Relaxed structures from a DFT study of these cases:
- tricarbonyl(cycloheptatriene)molybdenum adsorbed on a full inhibitor layer of (dimethylamino)trimethylsilane (bound by SiMe3(NMe2) → SiC5H14N* + ½ H2; 2.0 per nm²) on bare W(110)
- the reaction Mo(cht)(CO)3 → C10H7MoO3* + H* (by C-H scission; Mo(cht)(CO)3 = tricarbonyl(cycloheptatriene)molybdenum) at a full inhibitor layer of (dimethylamino)trimethylsilane (bound by SiMe3(NMe2) → SiC5H14N* + ½ H2; 2.0 per nm²) on bare W(110)
- tricarbonyl(cycloheptatriene)molybdenum adsorbed on a full inhibitor layer of (dimethylamino)trimethylsilane (bound by SiMe3(NMe2) → SiC5H14N* + ½ H2; 2.0 per nm²), less one molecule per cell, on bare W(110)
- the reaction Mo(cht)(CO)3 → C10H7MoO3* + H* (by C-H scission; Mo(cht)(CO)3 = tricarbonyl(cycloheptatriene)molybdenum) at a full inhibitor layer of (dimethylamino)trimethylsilane (bound by SiMe3(NMe2) → SiC5H14N* + ½ H2; 2.0 per nm²), less one molecule per cell, on bare W(110)

They can include metastable forms and reference structures, such as a clean host or a free molecule. Learned potentials proposed many of the starting structures, and made any amorphous part.

A slab (C25H50MoN3O3Si3W84), relaxed in r2SCAN+rVV10 with the first 42 atoms held:
169
Lattice="12.9382 0 0 -5.9863 11.47 0 0 0 30" pbc="T T F"
W 3.862 0.273 6
W 11.586 0.819 6
W 6.373 1.365 6
W 1.159 1.912 6
W 8.883 2.458 6
W 3.669 3.004 6
W -1.545 3.55 6
W 6.179 4.096 6
W 0.965 4.643 6
W 8.69 5.189 6
W 3.476 5.735 6
W -1.738 6.281 6
W 5.986 6.827 6
W 0.772 7.374 6
W 8.497 7.92 6
W 3.283 8.466 6
W -1.931 9.012 6
W 5.793 9.558 6
W 0.579 10.104 6
W -4.635 10.651 6
W 3.09 11.197 6
W 0 0 8.235
W 7.724 0.546 8.235
W 2.51 1.092 8.235
W 10.235 1.639 8.235
W 5.021 2.185 8.235
W -0.193 2.731 8.235
W 7.531 3.277 8.235
W 2.317 3.823 8.235
W 10.042 4.37 8.235
W 4.828 4.916 8.235
W -0.386 5.462 8.235
W 7.338 6.008 8.235
W 2.124 6.554 8.235
W -3.09 7.101 8.235
W 4.635 7.647 8.235
W -0.579 8.193 8.235
W 7.145 8.739 8.235
W 1.931 9.285 8.235
W -3.283 9.832 8.235
W 4.441 10.378 8.235
W -0.772 10.924 8.235
W 5.806 9.55 10.442
W 3.871 0.27 10.47
W 11.589 0.826 10.473
W 6.369 1.38 10.462
W 1.165 1.917 10.48
W 8.884 2.459 10.488
W 3.665 2.99 10.478
W -1.548 3.55 10.46
W 6.183 4.114 10.476
W 0.956 4.634 10.479
W 8.681 5.183 10.488
W 3.469 5.721 10.467
W -1.745 6.264 10.479
W 5.978 6.828 10.47
W 0.776 7.386 10.477
W 8.488 7.906 10.473
W 3.28 8.469 10.475
W -1.933 9.015 10.465
W 0.584 10.111 10.486
W -4.623 10.669 10.475
W 3.074 11.187 10.471
W 0.03 0.031 12.628
W 10.278 1.654 12.614
W 5.071 2.178 12.61
W 4.786 4.916 12.613
W -0.417 5.483 12.619
W 2.11 6.56 12.622
W -3.111 7.088 12.62
W 4.594 7.667 12.599
W -0.591 8.19 12.624
W 7.135 8.764 12.594
W -3.27 9.804 12.611
W 4.426 10.352 12.597
W -0.73 10.913 12.607
W 7.768 0.513 12.67
W 2.552 1.071 12.731
W -0.18 2.715 12.693
W 7.553 3.262 12.669
W 2.282 3.856 12.669
W 9.992 4.381 12.728
W 7.308 6.059 12.743
W 1.888 9.229 12.809
C 9.403 0.264 14.295
H 4.218 10.889 14.473
C 0.791 3.33 14.621
H 9.973 1.123 14.746
H 7.876 3.31 14.713
H 1.827 3.801 14.722
C 8.918 3.785 14.654
H 6.551 11.148 14.835
N 2.623 1.096 15.104
H 4.651 1.696 15.131
H 5.122 5.984 15.139
N 7.226 6.145 15.139
H 9.507 3.028 15.189
H 0.191 4.08 15.158
N 1.965 9.32 15.189
H -3.89 10.513 15.228
H -2.634 7.148 15.265
H 2.726 7.362 15.35
H 6.329 8.056 15.266
H 8.103 8.073 15.293
H 5.964 4.45 15.425
H 3.964 8.621 15.387
H -0.139 9.555 15.402
H -2.158 10.853 15.366
H 3.516 2.998 15.477
H 0.437 7.893 15.465
H 6.011 0.34 15.594
Si 1.015 1.76 15.611
C 3.713 1.941 15.646
C 5.982 5.52 15.646
C 7.22 7.539 15.648
C -3.154 11.204 15.649
C 12.714 0.364 15.687
C 2.962 8.361 15.733
Si 2.376 11.027 15.694
Si 8.678 5.248 15.768
C 0.66 8.918 15.779
H 11.742 0.796 15.933
C -2.835 6.422 16.061
H -1.919 5.83 16.167
C 6.851 0.47 16.271
H 7.073 1.541 16.307
H 7.012 11.18 16.521
H 3.852 1.755 16.72
H 3.289 5.509 16.663
H 5.883 5.682 16.727
H 7.184 7.56 16.746
H -3.234 11.201 16.746
H 2.937 8.346 16.828
H 1.05 6.171 16.927
H 0.694 8.966 16.876
H -3.001 6.973 16.994
H 4.451 10.461 17.019
C 3.5 10.966 17.193
H 6.577 0.136 17.276
C 1.147 2.185 17.442
H 9.708 0.53 17.483
H 7.486 3.838 17.487
C 8.252 4.617 17.495
H 1.926 2.915 17.649
C 2.838 5.286 17.625
H 0.199 2.616 17.78
C 1.501 5.678 17.781
H 9.154 4.18 17.935
H 3.014 10.495 18.048
H 1.334 1.296 18.051
H 7.922 5.414 18.168
H 4.759 4.717 18.349
C 3.706 4.715 18.614
O 5.327 8.267 18.768
H -0.205 6.209 18.932
C 0.703 5.614 18.97
C 4.381 7.669 19.067
O 1.272 9.427 19.438
Mo 2.745 6.676 19.52
C 1.816 8.404 19.465
C 3.396 4.337 19.906
H 1.696 3.005 19.976
C 1.023 5.046 20.188
C 2.032 3.95 20.421
H 4.241 4.086 20.538
H 0.34 5.257 21.002
C 3.096 6.963 21.45
H 2.11 3.783 21.495
O 3.29 7.072 22.579

A slab (C25H50MoN3O3Si3W84), relaxed in r2SCAN+rVV10 with the first 42 atoms held:
169
Lattice="12.9382 0 0 -5.9863 11.47 0 0 0 30" pbc="T T F"
W 3.862 0.273 6
W 11.586 0.819 6
W 6.373 1.365 6
W 1.159 1.912 6
W 8.883 2.458 6
W 3.669 3.004 6
W -1.545 3.55 6
W 6.179 4.096 6
W 0.965 4.643 6
W 8.69 5.189 6
W 3.476 5.735 6
W -1.738 6.281 6
W 5.986 6.827 6
W 0.772 7.374 6
W 8.497 7.92 6
W 3.283 8.466 6
W -1.931 9.012 6
W 5.793 9.558 6
W 0.579 10.104 6
W -4.635 10.651 6
W 3.09 11.197 6
W 0 0 8.235
W 7.724 0.546 8.235
W 2.51 1.092 8.235
W 10.235 1.639 8.235
W 5.021 2.185 8.235
W -0.193 2.731 8.235
W 7.531 3.277 8.235
W 2.317 3.823 8.235
W 10.042 4.37 8.235
W 4.828 4.916 8.235
W -0.386 5.462 8.235
W 7.338 6.008 8.235
W 2.124 6.554 8.235
W -3.09 7.101 8.235
W 4.635 7.647 8.235
W -0.579 8.193 8.235
W 7.145 8.739 8.235
W 1.931 9.285 8.235
W -3.283 9.832 8.235
W 4.441 10.378 8.235
W -0.772 10.924 8.235
W 5.806 9.547 10.444
W 3.868 0.269 10.474
W 11.585 0.823 10.468
W 6.367 1.378 10.465
W 1.167 1.918 10.477
W 8.882 2.458 10.486
W 3.668 2.985 10.47
W -1.542 3.552 10.464
W 6.184 4.114 10.473
W 0.956 4.64 10.473
W 8.684 5.183 10.488
W 3.473 5.726 10.461
W -1.744 6.266 10.482
W 5.982 6.83 10.469
W 0.775 7.387 10.48
W 8.49 7.906 10.476
W 3.281 8.472 10.477
W -1.932 9.015 10.468
W 0.583 10.11 10.488
W -4.622 10.669 10.477
W 3.071 11.186 10.473
W 0.027 0.031 12.61
W 10.272 1.65 12.613
W 5.059 2.176 12.603
W 2.294 3.867 12.627
W 4.787 4.923 12.606
W -0.404 5.468 12.642
W 2.125 6.58 12.619
W -3.109 7.084 12.626
W 4.598 7.67 12.601
W -0.586 8.185 12.625
W 7.134 8.771 12.604
W -3.273 9.82 12.616
W 4.439 10.357 12.613
W -0.743 10.914 12.62
W 7.765 0.509 12.67
W -0.186 2.708 12.675
W 7.551 3.259 12.662
W 9.989 4.377 12.724
W 7.301 6.058 12.737
W 2.515 1.085 12.764
W 1.89 9.232 12.817
C 9.405 0.272 14.303
C 0.756 3.592 14.512
H 4.225 10.904 14.494
C 8.925 3.781 14.643
H 1.809 4.056 14.601
H 7.88 3.313 14.708
H 9.966 1.129 14.764
H 0.182 4.399 15.012
N 2.535 1.299 15.135
H 4.611 1.701 15.091
N 7.185 6.1 15.139
H -2.796 7.293 15.114
H 9.509 3.029 15.188
H 5.089 5.83 15.162
N 1.962 9.321 15.201
H 12.423 0.148 15.26
H 6.189 7.953 15.318
H 7.955 8.076 15.294
H 3.609 3.129 15.364
H 6.018 4.338 15.396
H 2.727 7.367 15.433
H 3.963 8.63 15.381
H -0.148 9.537 15.427
H -4.168 10.79 15.435
H 0.452 7.881 15.498
H -2.411 10.964 15.501
H 5.95 0.298 15.569
C 3.712 2.071 15.604
C 5.981 5.4 15.644
Si 1.014 2.144 15.681
Si 8.691 5.273 15.72
C 7.117 7.484 15.665
Si 2.342 11.044 15.681
C 2.969 8.384 15.76
C 0.663 8.913 15.8
C -3.358 11.432 15.781
H -1.914 6.022 15.92
C -2.881 6.533 15.905
C -0.332 0.9 16.035
C 6.796 0.473 16.229
H 11.671 1.449 16.177
H 6.992 1.55 16.22
H 3.86 1.942 16.684
H 5.883 5.522 16.731
H -3.013 7.08 16.845
H 7.125 7.49 16.765
H 2.595 0.052 16.875
H 2.973 8.429 16.856
H 0.702 8.969 16.897
H -0.106 0.384 16.974
H 4.418 10.561 17.027
H 0.223 6.147 17.136
H 6.538 0.175 17.25
C 3.436 11.003 17.207
C 1.366 2.858 17.39
H 2.061 3.7 17.376
H 9.581 0.568 17.531
H 7.599 3.904 17.535
C 8.384 4.661 17.481
H 0.424 3.22 17.813
H 9.302 4.189 17.848
O -2.264 9.326 18.017
H 2.959 10.485 18.042
H 1.757 2.104 18.08
H 8.133 5.465 18.179
H -1.83 5.627 18.197
C 0.255 6.046 18.216
H 2.213 6.835 18.165
C -1.57 8.673 18.674
C -0.962 5.629 18.845
C 1.447 6.458 18.832
Mo -0.317 7.681 19.814
O 1.097 10.462 19.837
C 0.603 9.415 19.859
C -1.173 5.395 20.189
C 1.72 6.575 20.234
H -2.201 5.243 20.497
H 2.587 7.178 20.482
H 0.391 4.087 20.893
C -0.09 5.033 21.174
C 0.929 6.141 21.28
C -1.373 8.218 21.4
H -0.544 4.88 22.152
H 1.224 6.452 22.274
O -1.979 8.481 22.344

A slab (C25H50MoN3O3Si3W84), relaxed in r2SCAN+rVV10 with the first 42 atoms held:
169
Lattice="12.9382 0 0 -5.9863 11.47 0 0 0 30" pbc="T T F"
W 3.862 0.273 6
W 11.586 0.819 6
W 6.373 1.365 6
W 1.159 1.912 6
W 8.883 2.458 6
W 3.669 3.004 6
W -1.545 3.55 6
W 6.179 4.096 6
W 0.965 4.643 6
W 8.69 5.189 6
W 3.476 5.735 6
W -1.738 6.281 6
W 5.986 6.827 6
W 0.772 7.374 6
W 8.497 7.92 6
W 3.283 8.466 6
W -1.931 9.012 6
W 5.793 9.558 6
W 0.579 10.104 6
W -4.635 10.651 6
W 3.09 11.197 6
W 0 0 8.235
W 7.724 0.546 8.235
W 2.51 1.092 8.235
W 10.235 1.639 8.235
W 5.021 2.185 8.235
W -0.193 2.731 8.235
W 7.531 3.277 8.235
W 2.317 3.823 8.235
W 10.042 4.37 8.235
W 4.828 4.916 8.235
W -0.386 5.462 8.235
W 7.338 6.008 8.235
W 2.124 6.554 8.235
W -3.09 7.101 8.235
W 4.635 7.647 8.235
W -0.579 8.193 8.235
W 7.145 8.739 8.235
W 1.931 9.285 8.235
W -3.283 9.832 8.235
W 4.441 10.378 8.235
W -0.772 10.924 8.235
W -1.542 3.553 10.435
W -1.934 9.011 10.448
W 5.804 9.55 10.443
W 3.871 0.273 10.469
W 11.599 0.828 10.466
W 6.37 1.387 10.465
W 1.177 1.923 10.514
W 8.888 2.466 10.478
W 3.653 2.995 10.508
W 6.18 4.113 10.492
W 0.964 4.634 10.521
W 8.674 5.184 10.484
W 3.458 5.707 10.482
W -1.751 6.26 10.468
W 5.963 6.818 10.466
W 0.767 7.39 10.465
W 8.485 7.896 10.471
W 3.267 8.466 10.475
W 0.59 10.118 10.483
W -4.618 10.659 10.462
W 3.08 11.196 10.465
W 10.306 1.665 12.587
W 5.075 2.167 12.617
W 4.787 4.925 12.621
W -0.463 5.42 12.605
W -3.106 7.065 12.609
W 4.592 7.665 12.604
W -0.611 8.195 12.59
W 7.121 8.727 12.57
W -3.272 9.782 12.588
W 4.392 10.344 12.578
W -0.709 10.928 12.584
W -5.959 11.453 12.629
W 7.775 0.548 12.661
W 2.59 1.027 12.722
W -0.171 2.681 12.734
W 7.565 3.271 12.678
W 10.014 4.367 12.713
W 2.115 6.559 12.704
W 7.3 6.043 12.762
W 1.876 9.282 12.798
W 2.277 3.825 12.891
H 1.021 7.869 13.697
C 9.466 0.373 14.264
H 6.286 10.675 14.356
H 4.139 10.893 14.452
H 10.168 1.186 14.635
C 1.984 5.588 14.578
C 0.807 2.732 14.738
C 9.022 3.851 14.65
H 4.083 5.403 14.692
H -4.006 9.948 14.706
H 7.93 3.545 14.755
H -2.594 7.488 14.817
H 1.859 3.093 14.903
H -0.134 5.221 14.893
N 2.6 0.477 15.042
H -2.245 10.172 15.043
C 3.156 5.019 15.14
H 8.128 8.197 15.148
H 9.538 3.065 15.214
N 7.408 6.212 15.166
H 4.651 0.734 15.303
H 6.368 8.032 15.338
N 1.895 9.736 15.302
C -3.254 10.508 15.303
C 6.675 11.22 15.278
H 0.204 3.4 15.355
C 0.726 5.728 15.424
H 0.444 6.781 15.374
H 6.507 1.508 15.482
H 6.175 4.517 15.474
H 3.833 8.893 15.5
H -0.129 10.279 15.49
Si 0.985 1.087 15.555
H 3.71 2.195 15.587
Si 8.964 5.428 15.645
C 7.342 7.616 15.626
H 2.516 7.74 15.583
H 11.749 0.15 15.725
C 3.728 1.121 15.74
H 5.392 6.094 15.701
C -2.679 6.779 15.667
H 0.164 8.554 15.66
H -1.692 6.34 15.785
Si 2.453 11.402 15.755
C 6.304 5.526 15.868
C 2.824 8.742 15.891
C 0.558 9.541 15.905
H 6.984 10.374 15.901
C 7.13 1.142 16.296
C 3.421 4.359 16.394
H -3.439 10.251 16.356
H 4.45 4.042 16.515
H -2.882 7.399 16.55
H 7.671 1.997 16.715
H 7.431 7.687 16.718
H 3.713 0.895 16.815
C 0.607 5.328 16.877
H 6.477 5.495 16.949
H 2.842 8.816 16.979
H 0.591 9.637 16.997
H 6.511 0.728 17.096
H 4.401 10.608 17.188
H -0.328 5.676 17.31
C 3.548 11.282 17.277
C 0.908 1.081 17.441
C 2.557 3.863 17.377
H 9.915 0.812 17.509
C 8.917 4.933 17.463
C 1.215 4.291 17.585
H 8.243 4.101 17.671
H 9.925 4.614 17.748
H 0.838 0.052 17.805
H -0.009 1.586 17.76
H 1.736 1.561 17.953
Mo 2.613 6.1 17.956
H 2.982 3.187 18.109
H 8.647 5.76 18.126
H 2.964 10.958 18.145
C 4.34 7.015 18.223
O 5.345 7.573 18.39
H 0.716 3.913 18.469
C 1.655 7.619 18.736
O 1.058 8.477 19.243
C 2.781 5.522 19.772
O 2.877 5.165 20.871

A slab (C25H50MoN3O3Si3W84), relaxed in r2SCAN+rVV10 with the first 42 atoms held:
169
Lattice="12.9382 0 0 -5.9863 11.47 0 0 0 30" pbc="T T F"
W 3.862 0.273 6
W 11.586 0.819 6
W 6.373 1.365 6
W 1.159 1.912 6
W 8.883 2.458 6
W 3.669 3.004 6
W -1.545 3.55 6
W 6.179 4.096 6
W 0.965 4.643 6
W 8.69 5.189 6
W 3.476 5.735 6
W -1.738 6.281 6
W 5.986 6.827 6
W 0.772 7.374 6
W 8.497 7.92 6
W 3.283 8.466 6
W -1.931 9.012 6
W 5.793 9.558 6
W 0.579 10.104 6
W -4.635 10.651 6
W 3.09 11.197 6
W 0 0 8.235
W 7.724 0.546 8.235
W 2.51 1.092 8.235
W 10.235 1.639 8.235
W 5.021 2.185 8.235
W -0.193 2.731 8.235
W 7.531 3.277 8.235
W 2.317 3.823 8.235
W 10.042 4.37 8.235
W 4.828 4.916 8.235
W -0.386 5.462 8.235
W 7.338 6.008 8.235
W 2.124 6.554 8.235
W -3.09 7.101 8.235
W 4.635 7.647 8.235
W -0.579 8.193 8.235
W 7.145 8.739 8.235
W 1.931 9.285 8.235
W -3.283 9.832 8.235
W 4.441 10.378 8.235
W -0.772 10.924 8.235
W -1.524 3.566 10.444
W 3.872 0.273 10.467
W 11.597 0.818 10.468
W 6.37 1.372 10.457
W 1.167 1.904 10.494
W 8.885 2.469 10.466
W 3.656 2.986 10.478
W 6.184 4.111 10.468
W 0.971 4.645 10.501
W 8.68 5.192 10.481
W 3.472 5.732 10.469
W -1.755 6.272 10.466
W 5.972 6.831 10.47
W 0.773 7.378 10.504
W 8.481 7.9 10.473
W 3.266 8.457 10.503
W -1.936 9.009 10.455
W 5.807 9.558 10.458
W 0.588 10.101 10.488
W -4.62 10.661 10.468
W 3.078 11.183 10.465
W 10.247 1.677 12.525
W 5.081 2.168 12.59
W 7.571 3.259 12.646
W 4.804 4.91 12.587
W -0.459 5.39 12.643
W -3.137 7.086 12.63
W 4.59 7.657 12.618
W -0.62 8.193 12.605
W 7.114 8.763 12.596
W -3.283 9.812 12.564
W 4.428 10.366 12.621
W -0.729 10.922 12.611
W 0.006 0.026 12.701
W 7.762 0.519 12.655
W -0.163 2.673 12.68
W 2.323 3.793 12.667
W 9.995 4.379 12.707
W 7.275 6.019 12.743
W 2.582 1.061 12.769
W 2.12 6.494 12.809
W 1.893 9.248 12.837
H 0.988 7.872 13.742
C 9.452 0.418 14.249
H -0.255 4.562 14.44
H 4.277 11.063 14.47
H 10.011 1.311 14.631
C -0.155 1.268 14.66
H 8.15 3.206 14.739
C 9.104 3.818 14.674
H 0.18 2.336 14.81
C 1.654 5.581 14.752
H -0.344 6.33 14.887
H -3.332 7.547 14.87
H 5.108 4.862 15.056
C 0.201 5.395 15.136
N 7.033 5.745 15.135
H -4.826 9.486 15.068
N 2.7 0.778 15.154
H 11.811 1.193 15.161
H 9.797 3.157 15.211
H -2.677 10.199 15.205
H -1.368 11.388 15.2
H 4.171 2.288 15.327
N 2.09 9.648 15.293
H 6.265 1.116 15.432
H 6.396 3.711 15.35
H 5.554 7.218 15.405
H 7.211 7.82 15.41
H 4.142 9.119 15.437
H 2.515 2.853 15.548
H 3.599 5.837 15.451
H 3.008 7.774 15.52
H -0.012 9.757 15.519
C 6.065 4.721 15.577
C -2.368 11.173 15.589
Si 8.688 5.301 15.716
C -3.232 6.866 15.739
C 6.575 7.01 15.737
Si 2.449 11.364 15.723
Si 1.041 0.402 15.786
C 3.199 2.033 15.763
C 2.622 5.476 15.751
H 0.687 8.169 15.828
C 3.18 8.797 15.841
H -2.172 6.675 15.891
C -5.215 10.04 15.927
C 0.839 9.241 15.963
H 6.644 9.864 15.97
C 6.963 0.909 16.239
H -1.395 4.863 16.469
C -0.311 4.918 16.456
H 7.357 1.865 16.599
H -3.559 7.471 16.593
H 5.877 4.814 16.655
H -2.31 11.118 16.686
H 3.311 1.924 16.849
H 6.587 6.957 16.836
H -4.764 9.649 16.844
H 3.206 8.839 16.933
H 0.879 9.439 17.041
H 4.556 10.964 17.045
H 6.444 0.437 17.079
C 2.63 4.993 17.099
C 3.586 11.437 17.215
H 9.753 1.022 17.449
C 0.306 4.148 17.443
C 8.585 4.785 17.522
C 0.927 0.891 17.588
H 3.598 5.069 17.586
H 8.038 3.852 17.673
H 1.108 1.936 17.801
C 1.684 4.22 17.792
H -0.075 0.638 17.95
H 9.599 4.632 17.907
H -0.341 3.604 18.123
Mo 0.802 6.33 18.05
C -0.692 7.6 18.124
H 3.144 10.978 18.104
H 1.632 0.293 18.173
H 8.13 5.552 18.154
O -1.579 8.35 18.195
H 2.004 3.714 18.695
C 1.974 7.676 18.88
O 2.645 8.47 19.396
C 0.297 5.895 19.846
O -0.007 5.622 20.931

A slab (C15H42N3Si3W84), relaxed in r2SCAN+rVV10 with the first 42 atoms held:
147
Lattice="12.9382 0 0 -5.9863 11.47 0 0 0 25" pbc="T T F"
W 3.862 0.273 6
W 11.586 0.819 6
W 6.373 1.365 6
W 1.159 1.912 6
W 8.883 2.458 6
W 3.669 3.004 6
W -1.545 3.55 6
W 6.179 4.096 6
W 0.965 4.643 6
W 8.69 5.189 6
W 3.476 5.735 6
W -1.738 6.281 6
W 5.986 6.827 6
W 0.772 7.374 6
W 8.497 7.92 6
W 3.283 8.466 6
W -1.931 9.012 6
W 5.793 9.558 6
W 0.579 10.104 6
W -4.635 10.651 6
W 3.09 11.197 6
W 0 0 8.235
W 7.724 0.546 8.235
W 2.51 1.092 8.235
W 10.235 1.639 8.235
W 5.021 2.185 8.235
W -0.193 2.731 8.235
W 7.531 3.277 8.235
W 2.317 3.823 8.235
W 10.042 4.37 8.235
W 4.828 4.916 8.235
W -0.386 5.462 8.235
W 7.338 6.008 8.235
W 2.124 6.554 8.235
W -3.09 7.101 8.235
W 4.635 7.647 8.235
W -0.579 8.193 8.235
W 7.145 8.739 8.235
W 1.931 9.285 8.235
W -3.283 9.832 8.235
W 4.441 10.378 8.235
W -0.772 10.924 8.235
W 3.868 0.269 10.473
W 11.59 0.82 10.48
W 6.368 1.374 10.458
W 1.159 1.898 10.491
W 8.883 2.465 10.482
W 3.662 2.988 10.465
W -1.537 3.559 10.46
W 6.185 4.114 10.469
W 0.956 4.633 10.475
W 8.685 5.187 10.489
W 3.475 5.732 10.462
W -1.746 6.267 10.474
W 5.981 6.832 10.471
W 0.778 7.381 10.485
W 8.485 7.906 10.473
W 3.28 8.468 10.482
W -1.933 9.011 10.461
W 5.813 9.561 10.456
W 0.581 10.104 10.488
W -4.621 10.663 10.474
W 3.073 11.181 10.463
W 10.221 1.655 12.561
W 5.078 2.173 12.589
W 2.312 3.814 12.608
W 4.802 4.911 12.601
W -0.405 5.432 12.638
W 2.116 6.542 12.627
W -3.108 7.086 12.619
W 4.599 7.666 12.606
W -0.597 8.177 12.617
W 7.127 8.775 12.606
W -3.289 9.82 12.595
W 4.422 10.355 12.619
W -0.745 10.908 12.619
W 0.008 0.04 12.719
W 7.75 0.497 12.667
W -0.183 2.734 12.682
W 7.557 3.264 12.662
W 9.996 4.38 12.735
W 7.302 6.048 12.743
W 2.569 1.087 12.766
W 1.876 9.221 12.811
C 9.415 0.263 14.292
H 4.311 10.958 14.468
C -0.219 1.307 14.623
H 9.899 1.166 14.741
H -0.198 2.445 14.721
H 7.951 3.229 14.717
C 8.962 3.763 14.659
H 11.763 1.049 15.096
H 5.056 5.648 15.094
N 7.142 5.998 15.136
N 2.718 1.118 15.19
H 4.262 2.561 15.211
H 9.593 3.037 15.188
H -2.831 7.251 15.219
N 1.866 9.34 15.219
H 4.618 0.237 15.268
H 6.091 7.82 15.336
H 7.852 7.97 15.313
H 2.64 3.24 15.368
H 6.04 4.192 15.362
H 2.363 7.301 15.432
H 0.167 8.105 15.446
H 3.754 8.392 15.447
H -0.192 9.836 15.402
H -2.693 10.546 15.385
H 6.45 1.071 15.603
C 5.952 5.252 15.603
H -4.81 9.875 15.633
C 3.627 0.065 15.696
C 3.278 2.404 15.668
C 7.026 7.366 15.681
Si 2.433 11.008 15.699
Si 8.661 5.222 15.761
C 2.727 8.27 15.79
C 0.51 9.093 15.774
Si 1.055 0.85 15.874
C -2.945 6.507 16.016
H -1.978 6.001 16.098
C 7.103 0.669 16.376
C -5.11 10.554 16.429
H 6.773 10.363 16.642
H 5.808 5.375 16.684
H 3.703 0.103 16.794
H 7.643 1.51 16.825
H 3.389 2.402 16.761
H 7.035 7.363 16.781
H 2.691 8.281 16.887
H 0.53 9.113 16.873
H 4.495 10.169 16.875
H -3.134 7.045 16.951
C 3.639 10.798 17.129
H 6.508 0.201 17.165
H 0.874 2.984 17.19
H -4.533 10.334 17.331
H 10.006 0.318 17.397
C 0.851 1.915 17.409
H 7.566 3.802 17.538
C 8.31 4.6 17.508
H -0.128 1.688 17.842
H 9.241 4.2 17.923
H 3.165 10.379 18.021
H 1.598 1.706 18.179
H 7.979 5.397 18.18

A slab (C25H50MoN3O3Si3W84), relaxed in r2SCAN+rVV10 with the first 42 atoms held:
169
Lattice="12.9382 0 0 -5.9863 11.47 0 0 0 30" pbc="T T F"
W 3.862 0.273 6
W 11.586 0.819 6
W 6.373 1.365 6
W 1.159 1.912 6
W 8.883 2.458 6
W 3.669 3.004 6
W -1.545 3.55 6
W 6.179 4.096 6
W 0.965 4.643 6
W 8.69 5.189 6
W 3.476 5.735 6
W -1.738 6.281 6
W 5.986 6.827 6
W 0.772 7.374 6
W 8.497 7.92 6
W 3.283 8.466 6
W -1.931 9.012 6
W 5.793 9.558 6
W 0.579 10.104 6
W -4.635 10.651 6
W 3.09 11.197 6
W 0 0 8.235
W 7.724 0.546 8.235
W 2.51 1.092 8.235
W 10.235 1.639 8.235
W 5.021 2.185 8.235
W -0.193 2.731 8.235
W 7.531 3.277 8.235
W 2.317 3.823 8.235
W 10.042 4.37 8.235
W 4.828 4.916 8.235
W -0.386 5.462 8.235
W 7.338 6.008 8.235
W 2.124 6.554 8.235
W -3.09 7.101 8.235
W 4.635 7.647 8.235
W -0.579 8.193 8.235
W 7.145 8.739 8.235
W 1.931 9.285 8.235
W -3.283 9.832 8.235
W 4.441 10.378 8.235
W -0.772 10.924 8.235
W 6.379 1.357 10.44
W 3.697 2.998 10.442
W 0.926 4.656 10.442
W -1.768 6.289 10.432
W 3.87 0.279 10.481
W 11.608 0.818 10.475
W 1.158 1.9 10.494
W 8.876 2.456 10.475
W -1.546 3.541 10.475
W 6.174 4.106 10.457
W 8.673 5.196 10.493
W 3.467 5.738 10.525
W 5.974 6.806 10.491
W 0.775 7.383 10.466
W 8.479 7.904 10.478
W 3.273 8.457 10.484
W -1.93 9.018 10.461
W 5.811 9.546 10.467
W 0.596 10.111 10.48
W -4.625 10.653 10.465
W 3.111 11.182 10.473
W 5.069 2.191 12.637
W 7.498 3.239 12.637
W 2.281 3.785 12.565
W -0.41 5.462 12.608
W -0.551 8.156 12.555
W 7.161 8.77 12.608
W -3.306 9.844 12.567
W 4.432 10.412 12.629
W 0.033 0.065 12.718
W 7.697 0.472 12.691
W 2.554 1.06 12.676
W 10.213 1.672 12.657
W 9.962 4.44 12.662
W 7.304 6.018 12.744
W -3.065 7.112 12.706
W 4.658 7.722 12.708
W -0.775 10.881 12.688
W -0.208 2.724 12.766
W 4.837 4.882 12.794
W 2.092 6.534 12.78
W 1.914 9.215 12.769
C 9.489 0.278 14.137
C 9.227 3.071 14.112
C 3.73 3.303 14.091
C 1.166 4.876 14.1
O 3.865 1.945 14.35
C 3.882 6.431 14.292
H 8.135 2.746 14.389
O -0.113 4.38 14.351
H 3.947 10.719 14.446
H -2.525 8.211 14.515
H -1.827 10.754 14.513
C 0.043 1.254 14.696
O 4.54 7.483 14.741
H -0.424 8.439 14.788
Si 9.415 5.721 14.904
Si 0.88 11.012 14.901
H -0.879 1.813 14.963
H 0.889 1.909 14.97
H 9.424 0.682 15.145
H 9.652 2.896 15.1
Mo 2.918 4.834 15.102
N 7.617 6 15.085
N 1.495 9.278 15.081
H 7.676 8.123 15.19
C -2.723 7.417 15.285
C -0.99 10.91 15.257
H 0.825 7.296 15.381
C 0.452 8.318 15.446
H -4.009 10.179 15.543
H 7.285 3.955 15.558
H 5.861 4.973 15.614
H 5.659 9.713 15.573
H 4.744 0.41 15.686
H -1.75 7.152 15.693
C 6.924 4.938 15.841
C 7.276 7.274 15.756
H 6.197 7.374 15.805
H 3.42 9.683 15.884
H -3.312 7.931 16.043
H -1.176 10.123 15.989
H 2.845 8.044 16.11
C 2.545 9.088 16.1
Si 0.168 0.183 16.263
H -1.893 4.535 16.313
H 2.653 0.117 16.35
H 7.035 1.519 16.366
C 5.796 10.355 16.444
C -4.142 10.857 16.39
C 7.314 0.469 16.502
H 0.572 3.614 16.475
C 10.018 4.87 16.484
H 0.094 8.491 16.472
H 2.598 2.44 16.736
H 4.844 10.841 16.672
H 8.365 0.43 16.791
H 9.421 4.01 16.784
C 1.391 4.225 16.836
H 7.693 7.3 16.773
C 2.611 3.506 16.943
H 7.076 5.075 16.919
H 11.048 1.911 16.955
H 4.756 3.562 16.984
H 4.859 6.013 16.969
C 3.85 4.158 17.071
C 3.875 5.585 17.125
H 2.159 9.359 17.091
H 6.723 0.08 17.336
H -2.912 5.583 17.314
H 6.043 9.726 17.306
H -4.043 10.279 17.314
N 0.002 1.266 17.607
C 0.933 5.399 17.565
H -0.15 5.506 17.582
C 11.669 1.907 17.857
H 3.453 7.436 18.119
H -1.13 2.953 18.161
C 1.654 6.335 18.198
C 3.137 6.389 18.187
H 1.828 0.848 18.557
H 11.095 1.405 18.653
H 1.134 7.13 18.723
C 0.86 1.299 18.771
H 1.041 2.335 19.086
H 3.516 6.053 19.165
H 0.417 0.764 19.626
